Relaxed structures from a DFT study of Sb on Ge's site at the extrinsic stacking fault on (111) in Ge (Fd-3m)

They can include metastable forms, forms that only their symmetry keeps from distorting, and reference structures, such as a clean host or a free molecule. Many lattices were held, and may come from another functional. Learned potentials proposed many of the starting structures, and made any amorphous part.

A periodic cell with the fault and a point defect at one site (167 Ge and 1 Sb atoms), relaxed in r2SCAN:
168
Lattice="12.0491 -6.9566 0 0 13.9131 0 0 0 22.9983" pbc="T T T"
Ge 10.038 -3.477 2.431
Ge 0 -0.001 2.433
Ge 4.017 -0.002 2.436
Ge 8.034 -0.001 2.433
Ge 12.047 0.001 2.432
Ge 2.008 3.478 2.437
Ge 6.026 3.478 2.436
Ge 10.045 3.479 2.431
Ge 4.017 6.957 2.432
Ge 8.037 6.958 2.431
Ge 2.009 10.43 2.431
Ge 6.025 10.43 2.431
Ge 12.045 -4.637 3.244
Ge 6.027 -1.165 3.244
Ge 8.038 2.319 3.244
Ge 2.006 5.8 3.244
Ge 6.029 5.8 3.244
Ge 2.008 12.748 3.244
Ge 8.033 -4.638 3.252
Ge 10.041 -1.16 3.251
Ge 4.017 2.318 3.255
Ge 10.042 5.796 3.251
Ge 0.001 9.274 3.252
Ge 4.017 9.274 3.251
Ge 8.034 -4.639 5.71
Ge 12.036 -4.634 5.7
Ge 6.028 -1.174 5.699
Ge 10.039 -1.159 5.71
Ge 4.017 2.318 5.72
Ge 8.047 2.323 5.699
Ge 1.998 5.806 5.699
Ge 6.036 5.807 5.699
Ge 10.043 5.797 5.709
Ge 0 9.274 5.71
Ge 4.017 9.272 5.709
Ge 2.005 12.738 5.7
Ge 8.036 -2.322 6.532
Ge 1.993 1.15 6.49
Ge 6.041 1.15 6.491
Ge 10.045 1.157 6.532
Ge -0.001 4.638 6.527
Ge 8.034 4.638 6.526
Ge 12.046 4.634 6.532
Ge 4.017 4.655 6.491
Ge 2.008 8.119 6.532
Ge 6.026 8.12 6.532
Ge 10.038 8.113 6.532
Ge 4.017 11.591 6.526
Ge 8.047 -2.333 9.014
Ge 12.043 -2.316 9.007
Ge 1.868 1.077 8.961
Ge 6.166 1.077 8.962
Ge 10.059 1.153 9.013
Ge 8.04 4.641 9.006
Ge 12.035 4.624 9.013
Ge 4.017 4.8 8.961
Ge 2.005 8.134 9.013
Ge 6.029 8.134 9.013
Ge 10.024 8.109 9.013
Ge 4.017 11.585 9.006
Ge 8.033 -4.639 9.846
Ge 10.04 -1.16 9.845
Sb 4.016 2.319 9.845
Ge 10.042 5.797 9.845
Ge 0.001 9.274 9.846
Ge 4.017 9.273 9.845
Ge 12.006 -4.624 9.852
Ge 6.034 -1.205 9.852
Ge 8.076 2.333 9.852
Ge 1.974 5.827 9.853
Ge 6.059 5.827 9.853
Ge 2 12.708 9.852
Ge 8.033 -4.638 12.298
Ge 12.04 -4.645 12.304
Ge 6.036 -1.164 12.303
Ge 10.045 -1.162 12.297
Ge 8.043 2.311 12.304
Ge 2.01 5.809 12.304
Ge 6.024 5.809 12.304
Ge 10.038 5.794 12.297
Ge 0 9.274 12.298
Ge 4.017 9.28 12.296
Ge 1.998 12.748 12.303
Ge 4.017 2.318 12.472
Ge 10.037 -3.477 13.123
Ge 4.017 -0.041 13.144
Ge 8.04 -0.004 13.125
Ge 12.046 0.002 13.123
Ge 1.973 3.498 13.145
Ge 6.061 3.499 13.145
Ge 10.046 3.479 13.123
Ge 4.017 6.964 13.125
Ge 8.037 6.959 13.123
Ge 12.043 6.952 13.125
Ge 2.008 10.429 13.122
Ge 6.026 10.43 13.123
Ge 10.04 -3.477 15.603
Ge 0.001 0 15.606
Ge 4.017 -0.011 15.623
Ge 8.033 -0.001 15.605
Ge 12.048 0 15.604
Ge 2 3.483 15.623
Ge 6.034 3.483 15.623
Ge 10.043 3.479 15.603
Ge 4.017 6.956 15.606
Ge 8.036 6.957 15.603
Ge 2.009 10.432 15.603
Ge 6.025 10.432 15.603
Ge 8.034 -4.638 16.421
Ge 12.043 -4.64 16.428
Ge 6.03 -1.165 16.427
Ge 10.041 -1.16 16.423
Ge 4.017 2.318 16.42
Ge 8.04 2.317 16.427
Ge 2.007 5.804 16.427
Ge 6.028 5.804 16.427
Ge 10.041 5.796 16.422
Ge 0.001 9.275 16.421
Ge 4.017 9.275 16.422
Ge 2.004 12.748 16.427
Ge 8.033 -4.638 18.879
Ge 12.048 -4.639 18.884
Ge 6.027 -1.161 18.884
Ge 10.042 -1.16 18.881
Ge 4.017 2.319 18.879
Ge 8.035 2.318 18.884
Ge 2.008 5.799 18.884
Ge 6.026 5.798 18.884
Ge 10.042 5.796 18.88
Ge 0.001 9.274 18.879
Ge 4.018 9.275 18.88
Ge 2.007 12.752 18.884
Ge 4.017 -2.319 19.697
Ge 8.035 -2.32 19.697
Ge 2.009 1.159 19.696
Ge 6.025 1.159 19.696
Ge 10.043 1.158 19.697
Ge 0.001 4.637 19.698
Ge 4.017 4.638 19.696
Ge 8.034 4.637 19.697
Ge 2.009 8.117 19.697
Ge 6.026 8.117 19.697
Ge 10.04 8.115 19.697
Ge -0.001 11.592 19.697
Ge 10.042 -5.798 22.155
Ge 4.017 -2.319 22.156
Ge 8.034 -2.32 22.155
Ge 2.009 1.159 22.156
Ge 6.025 1.159 22.155
Ge 10.042 1.159 22.155
Ge 0.001 4.636 22.157
Ge 4.017 4.637 22.155
Ge 8.034 4.637 22.156
Ge 2.009 8.115 22.155
Ge 6.026 8.115 22.155
Ge 0.001 11.593 22.155
Ge 6.026 -3.48 22.972
Ge 10.041 -3.479 22.972
Ge 0.001 -0.001 22.973
Ge 4.017 0 22.975
Ge 8.034 -0.001 22.972
Ge 2.01 3.477 22.975
Ge 6.024 3.477 22.975
Ge 10.043 3.478 22.972
Ge 0 6.956 22.972
Ge 4.017 6.956 22.972
Ge 8.034 6.956 22.972
Ge 2.009 10.433 22.972

A periodic cell with the fault and a point defect at one site (167 Ge and 1 Sb atoms), relaxed in r2SCAN:
168
Lattice="12.0491 -6.9566 0 0 13.9131 0 0 0 22.9983" pbc="T T T"
Ge 10.032 -3.474 2.426
Ge 4.02 -0.002 2.43
Ge 8.033 0.001 2.434
Ge 2.009 3.481 2.43
Ge 6.034 3.483 2.426
Ge 10.043 3.477 2.434
Ge -0.001 6.955 2.435
Ge 4.018 6.955 2.435
Ge 8.034 6.958 2.434
Ge 12.047 6.954 2.43
Ge 2.008 10.423 2.425
Ge 6.023 10.434 2.434
Ge 12.042 -4.634 3.23
Ge 6.026 -1.161 3.25
Ge 4.025 2.322 3.231
Ge 10.04 5.796 3.25
Ge 2.009 12.743 3.23
Ge 8.031 -4.637 3.251
Ge 10.04 -1.159 3.252
Ge 8.035 2.319 3.251
Ge 2.009 5.798 3.25
Ge 6.027 5.798 3.252
Ge 0 9.273 3.252
Ge 4.017 9.273 3.252
Ge 8.028 -4.635 5.71
Ge 12.015 -4.618 5.687
Ge 6.028 -1.162 5.708
Ge 10.036 -1.157 5.71
Ge 4.052 2.338 5.687
Ge 8.039 2.321 5.71
Ge 2.009 5.801 5.708
Ge 6.03 5.8 5.71
Ge 10.037 5.795 5.708
Ge 0 9.269 5.71
Ge 4.017 9.268 5.71
Ge 2.009 12.713 5.687
Ge 2.009 1.158 6.358
Ge 8.033 -2.319 6.535
Ge 6.035 1.155 6.528
Ge 10.042 1.159 6.535
Ge -0.001 4.647 6.528
Ge 4.019 4.647 6.528
Ge 8.033 4.637 6.535
Ge 12.041 4.631 6.528
Ge 2.008 8.116 6.536
Ge 6.026 8.116 6.535
Ge 10.032 8.112 6.528
Ge 4.025 11.587 6.528
Ge 8.033 -2.319 9.015
Ge 12.039 -2.275 9.009
Ge 6.069 1.146 9.008
Sb 2.009 1.158 9.017
Ge 10.041 1.16 9.016
Ge 8.034 4.638 9.015
Ge 12.017 4.605 9.008
Ge 4.028 4.681 9.009
Ge 2.008 8.114 9.015
Ge 6.025 8.116 9.016
Ge 9.999 8.103 9.009
Ge 4.05 11.561 9.009
Ge 10.026 -1.147 9.849
Ge 8.052 2.327 9.849
Ge 12.047 2.298 9.85
Ge 6.042 5.809 9.85
Ge 4.019 9.255 9.849
Ge 8.015 9.283 9.849
Ge 11.906 -4.555 9.9
Ge 6.03 -1.163 9.853
Ge 4.161 2.401 9.899
Ge 2.009 5.803 9.854
Ge 10.037 5.794 9.853
Ge 2.009 12.586 9.9
Ge 12.04 -4.632 12.342
Ge 6.033 -1.164 12.303
Ge 10.041 -1.157 12.301
Ge 4.027 2.324 12.342
Ge 8.036 2.318 12.301
Ge 12.048 2.316 12.302
Ge 2.009 5.805 12.304
Ge 6.026 5.8 12.302
Ge 10.034 5.793 12.304
Ge 4.019 9.273 12.301
Ge 8.031 9.275 12.301
Ge 2.009 12.741 12.342
Ge 10.027 -3.47 13.135
Ge 4.027 -0.007 13.125
Ge 8.035 0.002 13.123
Ge 12.047 0 13.124
Ge 2.009 3.49 13.125
Ge 6.041 3.487 13.136
Ge 10.042 3.476 13.123
Ge 4.02 6.957 13.124
Ge 8.032 6.959 13.124
Ge 12.04 6.95 13.124
Ge 2.009 10.416 13.136
Ge 6.024 10.432 13.123
Ge 6.023 -3.479 15.604
Ge 10.036 -3.476 15.614
Ge 0 -0.001 15.606
Ge 4.017 -0.001 15.607
Ge 8.033 0.001 15.603
Ge 2.009 3.478 15.606
Ge 6.03 3.481 15.614
Ge 10.043 3.477 15.604
Ge -0.001 6.954 15.604
Ge 4.018 6.955 15.604
Ge 8.034 6.958 15.604
Ge 2.008 10.428 15.614
Ge 12.048 -4.637 16.42
Ge 6.026 -1.16 16.42
Ge 10.039 -1.157 16.425
Ge 4.019 2.319 16.421
Ge 8.037 2.318 16.424
Ge 12.047 2.315 16.425
Ge 2.009 5.797 16.42
Ge 6.027 5.8 16.425
Ge 10.04 5.796 16.42
Ge 4.019 9.272 16.425
Ge 8.029 9.275 16.425
Ge 2.008 12.751 16.421
Ge 8.031 -4.638 18.881
Ge 2.008 -1.16 18.879
Ge 6.023 -1.159 18.877
Ge 10.04 -1.159 18.881
Ge 0 2.318 18.879
Ge 4.017 2.319 18.879
Ge 8.035 2.319 18.881
Ge 2.008 5.795 18.878
Ge 6.026 5.798 18.882
Ge 10.043 5.797 18.877
Ge 0 9.272 18.882
Ge 4.017 9.273 18.882
Ge 10.04 -5.797 19.694
Ge 4.017 -2.32 19.694
Ge 8.031 -2.318 19.694
Ge 2.009 1.159 19.694
Ge 6.026 1.159 19.694
Ge 10.041 1.159 19.7
Ge 0 4.637 19.694
Ge 4.017 4.638 19.694
Ge 8.035 4.638 19.694
Ge 2.009 8.113 19.695
Ge 6.025 8.116 19.7
Ge 0 11.592 19.694
Ge 10.041 -5.797 22.153
Ge 8.03 -2.318 22.152
Ge 2.009 1.159 22.153
Ge 6.026 1.159 22.153
Ge 10.041 1.159 22.157
Ge 0 4.637 22.153
Ge 4.018 4.637 22.153
Ge 8.037 4.639 22.152
Ge 2.009 8.111 22.153
Ge 6.025 8.115 22.157
Ge 0.001 11.592 22.153
Ge 4.016 11.593 22.152
Ge 6.024 -3.479 22.974
Ge 10.038 -3.477 22.966
Ge 0 -0.001 22.97
Ge 4.018 -0.001 22.969
Ge 8.033 0 22.973
Ge 2.009 3.478 22.969
Ge 6.029 3.48 22.967
Ge 10.042 3.478 22.974
Ge 0 6.955 22.974
Ge 4.017 6.955 22.974
Ge 8.034 6.957 22.974
Ge 2.009 10.43 22.966

A periodic cell with the fault and a point defect at one site (167 Ge and 1 Sb atoms), relaxed in r2SCAN:
168
Lattice="12.0491 -6.9566 0 0 13.9131 0 0 0 22.9983" pbc="T T T"
Ge 10.026 -3.469 2.418
Ge 4.027 -0.006 2.427
Ge 8.034 0.002 2.431
Ge 12.047 -0.001 2.43
Ge 2.009 3.489 2.427
Ge 6.042 3.486 2.418
Ge 10.044 3.476 2.43
Ge 4.02 6.955 2.43
Ge 8.032 6.958 2.43
Ge 12.041 6.951 2.428
Ge 2.01 10.415 2.418
Ge 6.024 10.432 2.431
Ge 12.039 -4.632 3.21
Ge 6.032 -1.163 3.25
Ge 4.027 2.324 3.209
Ge 2.009 5.804 3.249
Ge 10.036 5.793 3.249
Ge 2.009 12.74 3.209
Ge 10.04 -1.157 3.252
Ge 8.037 2.318 3.251
Ge 6.027 5.799 3.251
Ge -0.001 9.272 3.251
Ge 4.019 9.271 3.251
Ge 8.03 9.274 3.252
Ge 11.907 -4.555 5.659
Ge 6.031 -1.163 5.706
Ge 10.025 -1.147 5.711
Ge 8.052 2.327 5.71
Ge 4.162 2.401 5.659
Ge 2.01 5.801 5.706
Ge 6.043 5.808 5.71
Ge 10.038 5.794 5.705
Ge -0.001 9.254 5.71
Ge 4.02 9.254 5.71
Ge 8.014 9.282 5.711
Ge 2.009 12.586 5.659
Ge 8.033 -2.319 6.544
Ge 12.039 -2.275 6.55
Ge 6.07 1.146 6.55
Sb 2.009 1.158 6.542
Ge 10.042 1.16 6.544
Ge 8.036 4.638 6.544
Ge 2.009 8.113 6.544
Ge 6.025 8.115 6.545
Ge 12.017 4.604 6.551
Ge 4.029 4.681 6.551
Ge 9.998 8.103 6.551
Ge 4.05 11.561 6.55
Ge 8.033 -2.319 9.024
Ge 12.047 -2.308 9.03
Ge 6.036 1.155 9.03
Ge 10.042 1.159 9.025
Ge 4.019 4.647 9.031
Ge 8.034 4.637 9.024
Ge 12.041 4.63 9.03
Ge 2.009 8.115 9.023
Ge 6.026 8.115 9.025
Ge 10.031 8.112 9.03
Ge 4.025 11.586 9.03
Ge 2.008 1.158 9.199
Ge 10.035 -1.157 9.849
Ge 8.039 2.322 9.85
Ge 6.031 5.798 9.85
Ge 0.002 9.269 9.85
Ge 4.017 9.268 9.85
Ge 8.028 -4.634 9.85
Ge 12.015 -4.618 9.871
Ge 6.028 -1.162 9.852
Ge 4.052 2.338 9.87
Ge 2.009 5.8 9.851
Ge 10.038 5.795 9.851
Ge 2.009 12.713 9.871
Ge 8.031 -4.637 12.302
Ge 12.041 -4.633 12.321
Ge 6.027 -1.161 12.303
Ge 10.039 -1.158 12.301
Ge 4.026 2.323 12.32
Ge 8.036 2.32 12.302
Ge 2.009 5.798 12.303
Ge 6.027 5.798 12.302
Ge 10.041 5.797 12.303
Ge 0 9.273 12.301
Ge 4.017 9.273 12.302
Ge 2.009 12.743 12.321
Ge 10.032 -3.473 13.128
Ge 4.02 -0.002 13.121
Ge 8.033 0.002 13.12
Ge 2.009 3.481 13.122
Ge 6.034 3.483 13.129
Ge 10.044 3.478 13.12
Ge -0.001 6.955 13.12
Ge 4.018 6.955 13.12
Ge 8.034 6.958 13.12
Ge 12.048 6.955 13.122
Ge 2.009 10.424 13.129
Ge 6.023 10.434 13.12
Ge 6.023 -3.478 15.6
Ge 10.038 -3.476 15.606
Ge 0.001 0 15.602
Ge 4.016 0 15.601
Ge 8.032 0.002 15.6
Ge 2.009 3.478 15.601
Ge 6.028 3.48 15.607
Ge 10.043 3.479 15.6
Ge -0.001 6.955 15.6
Ge 4.017 6.955 15.6
Ge 8.034 6.958 15.6
Ge 2.008 10.431 15.607
Ge 8.03 -4.637 16.42
Ge 2.009 -1.161 16.418
Ge 6.025 -1.159 16.417
Ge 10.039 -1.157 16.42
Ge -0.001 2.32 16.418
Ge 4.018 2.319 16.418
Ge 8.036 2.319 16.42
Ge 2.008 5.797 16.416
Ge 6.027 5.8 16.42
Ge 10.041 5.798 16.416
Ge -0.001 9.273 16.42
Ge 4.018 9.272 16.42
Ge 8.031 -4.637 18.877
Ge 2.008 -1.159 18.876
Ge 6.022 -1.158 18.873
Ge 10.039 -1.158 18.877
Ge 0 2.319 18.875
Ge 4.017 2.319 18.876
Ge 8.034 2.32 18.877
Ge 2.008 5.795 18.873
Ge 6.026 5.798 18.877
Ge 10.043 5.799 18.873
Ge 0 9.274 18.877
Ge 4.017 9.274 18.877
Ge 10.04 -5.796 19.691
Ge 4.016 -2.32 19.691
Ge 8.03 -2.317 19.69
Ge 2.008 1.16 19.691
Ge 6.026 1.16 19.691
Ge 10.041 1.159 19.694
Ge -0.001 4.638 19.69
Ge 4.017 4.638 19.69
Ge 8.036 4.639 19.689
Ge 2.008 8.113 19.689
Ge 6.024 8.116 19.694
Ge 0 11.594 19.69
Ge 10.04 -5.796 22.149
Ge 8.027 -2.316 22.147
Ge 12.047 -2.319 22.149
Ge 6.026 1.16 22.149
Ge 4.018 4.638 22.149
Ge 8.039 4.641 22.147
Ge 2.009 8.11 22.147
Ge 0 11.593 22.149
Ge 4.016 11.592 22.149
Ge 2.009 1.159 22.151
Ge 10.041 1.159 22.152
Ge 6.025 8.116 22.152
Ge 6.023 -3.479 22.97
Ge 10.035 -3.475 22.96
Ge 0 -0.001 22.966
Ge 4.017 -0.001 22.965
Ge 8.033 0.001 22.97
Ge 2.008 3.479 22.965
Ge 6.031 3.481 22.959
Ge 10.043 3.478 22.969
Ge 0 6.955 22.97
Ge 4.017 6.955 22.97
Ge 8.034 6.957 22.969
Ge 2.008 10.428 22.959

A periodic cell with the fault and a point defect at one site (167 Ge and 1 Sb atoms), relaxed in r2SCAN:
168
Lattice="12.0491 -6.9566 0 0 13.9131 0 0 0 22.9983" pbc="T T T"
Ge 10.037 -3.477 2.43
Ge 4.017 -0.041 2.407
Ge 8.041 -0.004 2.429
Ge 12.047 0.003 2.431
Ge 1.974 3.499 2.408
Ge 6.06 3.499 2.407
Ge 10.045 3.481 2.43
Ge 4.017 6.965 2.428
Ge 8.037 6.96 2.429
Ge 12.043 6.953 2.429
Ge 2.007 10.431 2.43
Ge 6.025 10.431 2.43
Ge 4.017 2.319 3.079
Ge 12.041 -4.644 3.249
Ge 6.037 -1.163 3.249
Ge 8.043 2.312 3.248
Ge 2.011 5.809 3.249
Ge 6.024 5.809 3.248
Ge 1.998 12.749 3.249
Ge 8.033 -4.637 3.254
Ge 10.046 -1.162 3.257
Ge 10.037 5.795 3.256
Ge 0 9.276 3.254
Ge 4.017 9.28 3.256
Ge 8.034 -4.638 5.712
Ge 12.006 -4.623 5.707
Ge 6.035 -1.203 5.707
Ge 10.04 -1.159 5.715
Sb 4.016 2.319 5.715
Ge 8.076 2.332 5.707
Ge 1.975 5.828 5.707
Ge 6.059 5.827 5.706
Ge 10.042 5.798 5.714
Ge 0.001 9.275 5.712
Ge 4.017 9.274 5.714
Ge 1.999 12.709 5.707
Ge 8.048 -2.332 6.545
Ge 10.06 1.154 6.545
Ge 12.035 4.625 6.545
Ge 2.006 8.135 6.545
Ge 6.029 8.135 6.545
Ge 10.024 8.11 6.545
Ge 12.043 -2.315 6.553
Ge 1.867 1.077 6.598
Ge 6.167 1.078 6.598
Ge 8.039 4.641 6.553
Ge 4.017 4.801 6.598
Ge 4.017 11.587 6.552
Ge 4.017 -2.32 9.032
Ge 8.037 -2.322 9.026
Ge 10.045 1.158 9.026
Ge -0.001 4.638 9.033
Ge 8.035 4.638 9.032
Ge 12.046 4.635 9.026
Ge 2.008 8.12 9.026
Ge 6.026 8.12 9.025
Ge 10.037 8.114 9.026
Ge 6.042 1.15 9.068
Ge 1.993 1.15 9.069
Ge 4.017 4.656 9.069
Ge 8.033 -4.638 9.849
Ge 10.04 -1.159 9.849
Ge 4.018 2.319 9.839
Ge 10.043 5.798 9.849
Ge 0 9.275 9.849
Ge 4.017 9.274 9.849
Ge 12.035 -4.633 9.86
Ge 6.028 -1.175 9.86
Ge 8.048 2.324 9.86
Ge 1.997 5.807 9.86
Ge 6.037 5.807 9.859
Ge 2.006 12.738 9.859
Ge 8.033 -4.638 12.301
Ge 12.045 -4.636 12.309
Ge 6.026 -1.165 12.309
Ge 10.042 -1.16 12.301
Ge 4.017 2.319 12.297
Ge 8.038 2.32 12.309
Ge 2.005 5.8 12.309
Ge 6.029 5.8 12.308
Ge 10.041 5.796 12.3
Ge 0 9.275 12.301
Ge 4.017 9.275 12.3
Ge 2.008 12.748 12.308
Ge 10.038 -3.476 13.123
Ge 4.017 -0.002 13.117
Ge 8.034 -0.001 13.119
Ge 12.046 0.002 13.123
Ge 2.008 3.479 13.117
Ge 6.026 3.479 13.117
Ge 10.045 3.48 13.123
Ge 4.017 6.958 13.119
Ge 8.037 6.959 13.122
Ge 2.009 10.43 13.122
Ge 6.025 10.43 13.123
Ge 0 13.912 13.118
Ge 6.025 -3.48 15.602
Ge 10.04 -3.478 15.601
Ge 0 0 15.598
Ge 4.016 0.001 15.598
Ge 8.033 0 15.598
Ge 2.009 3.478 15.598
Ge 6.024 3.478 15.598
Ge 10.042 3.478 15.602
Ge -0.001 6.957 15.602
Ge 4.017 6.957 15.598
Ge 8.034 6.957 15.601
Ge 2.008 10.433 15.601
Ge 8.033 -4.638 16.419
Ge 2.008 -1.16 16.414
Ge 6.024 -1.159 16.415
Ge 10.04 -1.159 16.416
Ge 0 2.318 16.415
Ge 4.017 2.319 16.417
Ge 8.033 2.318 16.415
Ge 2.009 5.797 16.415
Ge 6.025 5.797 16.415
Ge 10.042 5.797 16.416
Ge 0 9.275 16.419
Ge 4.016 9.274 16.416
Ge 8.033 -4.637 18.876
Ge 2.008 -1.16 18.872
Ge 6.025 -1.16 18.872
Ge 10.039 -1.158 18.872
Ge -0.001 2.319 18.872
Ge 4.016 2.319 18.875
Ge 8.034 2.319 18.872
Ge 2.008 5.797 18.873
Ge 6.025 5.798 18.872
Ge 10.044 5.799 18.872
Ge 0 9.275 18.876
Ge 4.017 9.273 18.872
Ge 10.041 -5.797 19.691
Ge 8.032 -2.318 19.691
Ge 12.046 -2.317 19.684
Ge 2.007 1.159 19.689
Ge 6.025 1.159 19.689
Ge 10.041 1.16 19.691
Ge 4.017 4.639 19.689
Ge 8.035 4.639 19.683
Ge 2.008 8.115 19.691
Ge 6.025 8.116 19.69
Ge 0.001 11.594 19.69
Ge 4.016 11.591 19.683
Ge 10.041 -5.795 22.149
Ge 8.033 -2.32 22.15
Ge 12.041 -2.314 22.14
Ge 2.006 1.158 22.148
Ge 6.028 1.158 22.148
Ge 10.042 1.161 22.15
Ge 4.017 4.641 22.148
Ge 8.042 4.643 22.139
Ge 2.008 8.116 22.15
Ge 6.027 8.116 22.149
Ge 0.002 11.594 22.149
Ge 4.017 11.585 22.14
Ge 4.017 -0.01 22.949
Ge 2 3.484 22.949
Ge 6.034 3.484 22.948
Ge 6.025 -3.479 22.969
Ge 10.041 -3.478 22.969
Ge 8.036 -0.001 22.968
Ge 10.043 3.479 22.968
Ge 0 6.957 22.97
Ge 4.017 6.959 22.967
Ge 8.034 6.958 22.968
Ge 12.047 6.955 22.968
Ge 2.008 10.434 22.968

A periodic cell with the fault and a point defect at one site (167 Ge and 1 Sb atoms), relaxed in r2SCAN:
168
Lattice="12.0491 -6.9566 0 0 13.9131 0 0 0 22.9983" pbc="T T T"
Ge 6.024 -3.478 2.434
Ge 10.009 -3.448 2.428
Sb 0.001 0 2.438
Ge 4.06 0.012 2.429
Ge 8.034 -0.001 2.433
Ge 10.031 3.434 2.428
Ge 2.042 3.509 2.428
Ge 6.026 3.478 2.434
Ge 0.001 6.956 2.434
Ge 4.017 6.956 2.434
Ge 7.99 6.97 2.429
Ge 2.019 10.391 2.429
Ge 8.027 -4.634 3.27
Ge 2.151 -1.242 3.32
Ge 6.044 -1.166 3.265
Ge 10.039 -1.14 3.265
Ge 4.024 2.322 3.27
Ge 8.018 2.305 3.265
Ge 0.001 2.482 3.32
Ge 9.9 5.715 3.32
Ge 2.012 5.817 3.265
Ge 6.007 5.79 3.265
Ge 0.001 9.268 3.27
Ge 4.032 9.262 3.265
Ge 8.026 -4.634 5.727
Ge 6.027 -1.159 5.724
Ge 10.039 -1.159 5.724
Ge 4.024 2.323 5.726
Ge 8.033 2.317 5.724
Ge 2.01 5.799 5.724
Ge 6.023 5.798 5.724
Ge 0 9.267 5.727
Ge 4.017 9.273 5.724
Ge 2.02 -1.166 5.768
Ge 0 2.331 5.768
Ge 10.031 5.791 5.768
Ge 8.033 -2.316 6.547
Ge 6.027 1.158 6.547
Ge 10.038 1.158 6.547
Ge 4.016 4.641 6.547
Ge 2.011 8.115 6.548
Ge 6.023 8.115 6.547
Ge 10.031 -5.791 6.551
Ge 4.033 -2.328 6.562
Ge 2.019 1.165 6.55
Ge 8.017 4.628 6.561
Ge 0 4.656 6.561
Ge 0.001 11.582 6.55
Ge 10.041 -5.797 9.032
Ge 4.022 -2.322 9.039
Ge 8.033 -2.319 9.027
Ge 2.01 1.16 9.032
Ge 6.024 1.159 9.027
Ge 10.04 1.159 9.027
Ge 0.001 4.643 9.038
Ge 4.016 4.639 9.027
Ge 8.028 4.635 9.038
Ge 2.009 8.117 9.028
Ge 6.025 8.116 9.028
Ge 0 11.593 9.032
Ge 8.032 -4.637 9.846
Ge 2.01 -1.16 9.846
Ge 6.028 -1.158 9.848
Ge 10.039 -1.158 9.848
Ge 0.001 2.321 9.846
Ge 4.019 2.321 9.846
Ge 8.032 2.315 9.848
Ge 2.011 5.8 9.848
Ge 6.022 5.799 9.848
Ge 10.039 5.796 9.847
Ge -0.001 9.273 9.846
Ge 4.017 9.272 9.849
Ge 8.033 -4.638 12.298
Ge 2.009 -1.16 12.297
Ge 6.027 -1.158 12.298
Ge 10.04 -1.159 12.298
Ge 0.001 2.319 12.298
Ge 4.018 2.319 12.297
Ge 8.034 2.317 12.298
Ge 2.011 5.798 12.298
Ge 6.024 5.798 12.299
Ge 10.042 5.797 12.298
Ge 0 9.274 12.297
Ge 4.016 9.273 12.299
Ge 6.024 -3.478 13.112
Ge 10.041 -3.478 13.114
Ge 0.001 0 13.115
Ge 4.017 0 13.113
Ge 8.033 0 13.119
Ge 2.009 3.479 13.114
Ge 6.027 3.479 13.112
Ge 10.041 3.477 13.114
Ge 0 6.954 13.112
Ge 4.017 6.956 13.119
Ge 8.033 6.957 13.114
Ge 2.009 10.434 13.114
Ge 6.023 -3.477 15.591
Ge 10.041 -3.478 15.593
Ge 0.001 0 15.595
Ge 4.018 0 15.593
Ge 8.034 0 15.597
Ge 2.01 3.478 15.593
Ge 6.028 3.479 15.591
Ge 10.042 3.477 15.594
Ge 0.001 6.953 15.591
Ge 4.017 6.956 15.597
Ge 8.033 6.956 15.594
Ge 2.009 10.434 15.593
Ge 8.03 -4.636 16.406
Ge 2.01 -1.16 16.411
Ge 6.025 -1.16 16.413
Ge 10.042 -1.16 16.413
Ge 0.001 2.32 16.411
Ge 4.02 2.32 16.406
Ge 8.034 2.319 16.413
Ge 2.009 5.797 16.413
Ge 6.026 5.797 16.413
Ge 10.041 5.796 16.411
Ge 0.001 9.271 16.406
Ge 4.017 9.275 16.413
Ge 8.026 -4.634 18.861
Ge 2.012 -1.162 18.869
Ge 6.026 -1.16 18.87
Ge 10.041 -1.16 18.87
Ge 0.001 2.322 18.868
Ge 4.026 2.323 18.861
Ge 8.034 2.317 18.87
Ge 2.01 5.797 18.87
Ge 6.025 5.797 18.87
Ge 10.039 5.795 18.869
Ge 0.001 9.265 18.861
Ge 4.018 9.274 18.87
Ge 10.034 -5.793 19.668
Ge 4.02 -2.321 19.687
Ge 8.034 -2.319 19.687
Ge 2.018 1.164 19.668
Ge 6.026 1.159 19.687
Ge 10.042 1.158 19.687
Ge 0.001 4.64 19.686
Ge 4.018 4.638 19.687
Ge 8.032 4.636 19.687
Ge 2.01 8.115 19.687
Ge 6.025 8.115 19.687
Ge 0.001 11.584 19.668
Ge 10.008 -5.778 22.124
Ge 4.025 -2.323 22.146
Ge 8.031 -2.316 22.147
Ge 2.044 1.179 22.125
Ge 6.029 1.16 22.147
Ge 10.041 1.155 22.147
Ge 0.001 4.645 22.145
Ge 4.02 4.641 22.147
Ge 8.027 4.634 22.146
Ge 2.01 8.112 22.147
Ge 6.022 8.116 22.147
Ge 0.001 11.554 22.124
Ge 0.001 -0.001 22.8
Ge 6.03 -3.481 22.973
Ge 10.044 -3.468 22.967
Ge 4.026 -0.008 22.967
Ge 8.033 0 22.972
Ge 2.008 3.489 22.967
Ge 6.021 3.476 22.973
Ge 10.031 3.474 22.967
Ge 8.026 6.949 22.967
Ge 0.001 6.961 22.973
Ge 4.017 6.957 22.972
Ge 2.02 10.431 22.967
